Relaxed structures: P63mc ZnO(11-20) on Pnma LaYO3(110)

2 cells of ZnO(11-20) on 1 of LaYO3(110), with [1-100] along [001]; the film is strained by +4.8% and +0.3% in the plane and −2.9% along its normal. The learned potential PET-MAD placed the film on the substrate, for up to three pairs of terminations. DFT then relaxed up to 6 Å on each side of the interface, with the rest of the substrate held and the rest of the film rigid, and the same atoms of each slab alone.

The strained slab of P63mc ZnO(11-20) alone (56 O and 56 Zn atoms), relaxed in r2SCAN+rVV10:
112
Lattice="5.8676 0 0 0 10.437 0 0 0 33.6" pbc="T T F"
O 3.886 1.896 6.642
O 5.797 4.505 6.641
O 3.885 7.114 6.644
O 5.796 9.723 6.64
Zn 5.569 1.12 6.888
Zn 4.115 3.729 6.894
Zn 5.569 6.338 6.888
Zn 4.115 8.949 6.894
Zn 2.824 1.244 8.122
Zn 0.99 3.852 8.122
Zn 2.824 6.462 8.123
Zn 0.99 9.072 8.121
O 0.954 1.867 8.18
O 2.86 4.476 8.181
O 0.954 7.086 8.18
O 2.859 9.695 8.181
O 3.894 1.857 9.74
O 5.785 4.468 9.738
O 3.895 7.076 9.74
O 5.785 9.686 9.739
Zn 5.78 1.239 9.779
Zn 3.9 3.848 9.781
Zn 5.78 6.458 9.779
Zn 3.901 9.066 9.78
Zn 2.856 1.246 11.305
O 0.974 1.864 11.318
Zn 0.955 3.855 11.304
O 2.836 4.474 11.317
Zn 2.856 6.465 11.305
O 0.974 7.083 11.318
Zn 0.955 9.073 11.304
O 2.837 9.693 11.317
Zn 5.787 1.245 12.876
O 3.902 1.859 12.876
Zn 3.888 3.853 12.874
O 5.777 4.47 12.873
Zn 5.787 6.463 12.876
O 3.902 7.078 12.876
Zn 3.888 9.072 12.874
O 5.777 9.689 12.873
Zn 2.853 1.245 14.445
O 0.968 1.859 14.445
Zn 0.954 3.853 14.443
O 2.843 4.47 14.443
Zn 2.853 6.463 14.445
O 0.968 7.078 14.445
Zn 0.954 9.072 14.443
O 2.843 9.689 14.443
Zn 5.787 1.245 16.014
O 3.902 1.859 16.014
Zn 3.888 3.853 16.012
O 5.777 4.47 16.012
Zn 5.787 6.463 16.014
O 3.902 7.078 16.014
Zn 3.888 9.072 16.012
O 5.777 9.689 16.012
Zn 2.853 1.245 17.583
O 0.968 1.859 17.584
Zn 0.954 3.853 17.582
O 2.843 4.47 17.581
Zn 2.853 6.463 17.583
O 0.968 7.078 17.584
Zn 0.954 9.072 17.582
O 2.843 9.689 17.581
Zn 5.787 1.245 19.153
O 3.902 1.859 19.153
Zn 3.888 3.853 19.151
O 5.777 4.47 19.15
Zn 5.787 6.463 19.153
O 3.902 7.078 19.153
Zn 3.888 9.072 19.151
O 5.777 9.689 19.15
Zn 2.853 1.245 20.722
O 0.968 1.859 20.722
Zn 0.954 3.853 20.72
O 2.843 4.47 20.72
Zn 2.853 6.463 20.722
O 0.968 7.078 20.722
Zn 0.954 9.072 20.72
O 2.843 9.689 20.72
Zn 5.787 1.245 22.291
O 3.902 1.859 22.291
Zn 3.888 3.853 22.289
O 5.777 4.47 22.289
Zn 5.787 6.463 22.291
O 3.902 7.078 22.291
Zn 3.888 9.072 22.289
O 5.777 9.689 22.289
Zn 2.841 1.233 23.827
Zn 0.969 3.842 23.824
Zn 2.841 6.452 23.827
Zn 0.969 9.06 23.824
O 0.956 1.852 23.861
O 2.855 4.462 23.86
O 0.956 7.07 23.861
O 2.855 9.68 23.86
O 3.885 1.859 25.425
O 5.794 4.469 25.422
O 3.885 7.078 25.425
O 5.794 9.688 25.422
Zn 5.755 1.236 25.479
Zn 3.924 3.845 25.479
Zn 5.755 6.455 25.479
Zn 3.924 9.064 25.479
Zn 2.634 1.113 26.718
Zn 1.181 3.721 26.708
Zn 2.634 6.331 26.718
Zn 1.181 8.939 26.708
O 0.95 1.887 26.96
O 2.861 4.497 26.959
O 0.95 7.106 26.96
O 2.861 9.716 26.959
